Relaxed surfaces of YWC2 (Pnma)

Miller indices refer to the conventional cell with roughly a = 5.7 Å, b = 3.3 Å, c = 10.9 Å. A slab's termination, or an adsorbate's site, needn't be the most stable one. Unless it was free, the lattice is the bulk crystal's, which may come from another functional.

A (101) slab (24 C, 12 W and 12 Y atoms), relaxed in r2SCAN:
48
Lattice="3.3789 0 0 0 12.2 0 0 0 29.9496" pbc="T T F"
Y 2.534 2.096 7.867
Y 0.845 8.906 8.282
C 2.534 10.841 8.522
C 2.534 7.435 8.765
C 2.534 4.076 9
W 0.845 11.745 9.198
C 0.845 1.522 9.289
W 2.534 5.874 9.99
C 2.534 8.13 10.037
W 0.845 3.592 10.078
W 2.534 10.033 10.948
C 0.845 5.526 11.069
C 0.845 11.371 11.155
Y 2.534 1.146 11.37
C 0.845 2.781 11.989
Y 0.845 7.644 12.207
Y 2.534 4.558 12.808
C 2.534 9.382 12.832
Y 0.845 11.115 13.568
C 2.534 0.907 13.772
C 2.534 6.708 13.946
W 0.845 2.124 13.968
C 0.845 4.171 14.541
W 2.534 8.754 14.874
W 0.845 6.129 15.076
C 2.534 10.712 15.408
W 2.534 0.559 15.982
C 0.845 8.176 16.004
C 0.845 1.776 16.178
Y 2.534 3.768 16.382
C 0.845 5.501 17.118
Y 0.845 10.325 17.142
Y 2.534 7.239 17.743
C 2.534 12.102 17.96
Y 0.845 1.537 18.58
C 2.534 3.512 18.794
C 2.534 9.357 18.88
W 0.845 4.85 19.001
C 0.845 6.753 19.913
W 2.534 11.291 19.872
W 0.845 9.009 19.959
C 2.534 1.161 20.66
W 2.534 3.138 20.751
C 0.845 10.808 20.949
C 0.845 7.448 21.184
C 0.845 4.042 21.428
Y 2.534 5.977 21.668
Y 0.845 0.587 22.083

A (001) slab (8 C, 4 W and 4 Y atoms), relaxed in r2SCAN:
16
Lattice="3.3789 0 0 0 5.7213 0 0 0 25.6954" pbc="T T F"
C 2.534 4.759 7.889
W 0.845 5.125 8.802
Y 2.534 2.39 8.926
C 0.845 0.955 10.068
C 0.845 3.71 10.149
Y 2.534 5.263 11.401
W 0.845 2.361 11.725
C 2.534 1.58 12.671
C 0.845 4.142 13.024
W 2.534 3.36 13.97
Y 0.845 0.458 14.294
C 2.534 2.011 15.546
C 2.534 4.766 15.627
Y 0.845 3.331 16.769
W 2.534 0.597 16.893
C 0.845 0.963 17.806

A (102) slab (24 C, 12 W and 12 Y atoms), relaxed in r2SCAN:
48
Lattice="3.3789 0 0 0 15.7175 0 0 0 25.9786" pbc="T T F"
Y 2.534 0.762 7.687
C 0.845 2.455 7.752
Y 2.534 4.431 7.939
C 0.845 14.294 8.008
C 2.534 6.951 8.368
C 2.534 11.074 8.373
W 2.534 13.179 8.438
W 2.534 9.126 8.741
W 0.845 6.732 9.491
C 0.845 4.642 9.618
W 0.845 2.514 9.767
C 0.845 8.94 9.911
C 2.534 1.31 10.006
Y 0.845 11.32 10.325
C 2.534 13.23 10.346
Y 0.845 15.085 10.5
Y 2.534 4.831 11.532
C 0.845 6.644 11.655
Y 2.534 8.596 11.807
C 0.845 2.871 12.04
W 2.534 1.67 12.31
C 2.534 10.995 12.254
C 2.534 15.275 12.347
W 2.534 13.245 12.491
W 0.845 10.803 13.488
C 0.845 8.773 13.631
W 0.845 6.661 13.668
C 0.845 13.053 13.725
C 2.534 5.459 13.938
Y 0.845 15.452 14.172
C 2.534 1.686 14.324
Y 0.845 3.5 14.446
Y 2.534 8.963 15.479
C 0.845 10.818 15.633
Y 2.534 12.728 15.653
C 0.845 7.02 15.972
C 2.534 15.108 16.067
W 2.534 5.816 16.212
C 2.534 3.688 16.361
W 2.534 1.598 16.488
W 0.845 14.922 17.238
W 0.845 10.869 17.541
C 0.845 1.38 17.61
C 0.845 12.974 17.605
Y 0.845 3.9 18.039
C 2.534 9.754 17.971
C 2.534 5.876 18.227
Y 0.845 7.568 18.292

A (103) slab (32 C, 16 W and 16 Y atoms), relaxed in r2SCAN:
64
Lattice="3.3789 0 0 0 20.2659 0 0 0 28.5331" pbc="T T F"
Y 2.534 19.39 7.738
C 2.534 1.67 7.991
C 0.845 17.542 7.976
Y 2.534 15.865 8.236
C 0.845 13.788 8.947
W 0.845 1.573 8.982
C 0.845 19.933 9.417
W 2.534 12.784 9.582
C 2.534 10.718 9.91
W 0.845 17.942 10.028
C 2.534 16.824 10.422
Y 2.534 4.167 10.706
C 2.534 6.69 10.7
W 2.534 8.878 10.651
C 0.845 2.247 10.893
Y 2.534 0.342 11.287
Y 0.845 15.032 11.265
C 2.534 13.206 11.446
C 0.845 8.932 11.832
Y 0.845 11.338 11.784
W 0.845 6.678 11.851
C 0.845 18.828 12.075
C 0.845 4.666 12.375
W 2.534 17.659 12.601
W 0.845 2.625 12.969
C 2.534 15.595 13.031
C 2.534 1.475 13.433
W 2.534 13.64 13.554
C 2.534 11.406 13.731
Y 2.534 8.977 13.755
C 0.845 7.03 13.973
Y 2.534 5.22 14.226
Y 0.845 19.892 14.307
C 2.534 18.081 14.56
C 0.845 13.705 14.803
Y 0.845 16.135 14.778
W 0.845 11.471 14.979
C 0.845 3.37 15.101
C 0.845 9.516 15.502
W 2.534 2.22 15.564
W 0.845 7.452 15.932
C 2.534 0.18 16.158
C 2.534 6.284 16.458
Y 2.534 13.774 16.749
C 2.534 16.18 16.701
W 2.534 18.434 16.682
C 0.845 11.906 17.087
Y 0.845 4.503 17.246
Y 2.534 10.08 17.268
C 2.534 2.599 17.64
Y 0.845 0.679 17.827
C 0.845 18.422 17.833
W 0.845 16.234 17.882
C 0.845 8.288 18.111
W 2.534 7.17 18.505
C 0.845 14.394 18.623
W 0.845 12.327 18.951
C 2.534 5.179 19.116
W 2.534 3.272 19.551
C 2.534 11.323 19.586
Y 0.845 9.247 20.297
C 0.845 3.175 20.542
C 2.534 7.57 20.557
Y 0.845 5.721 20.795
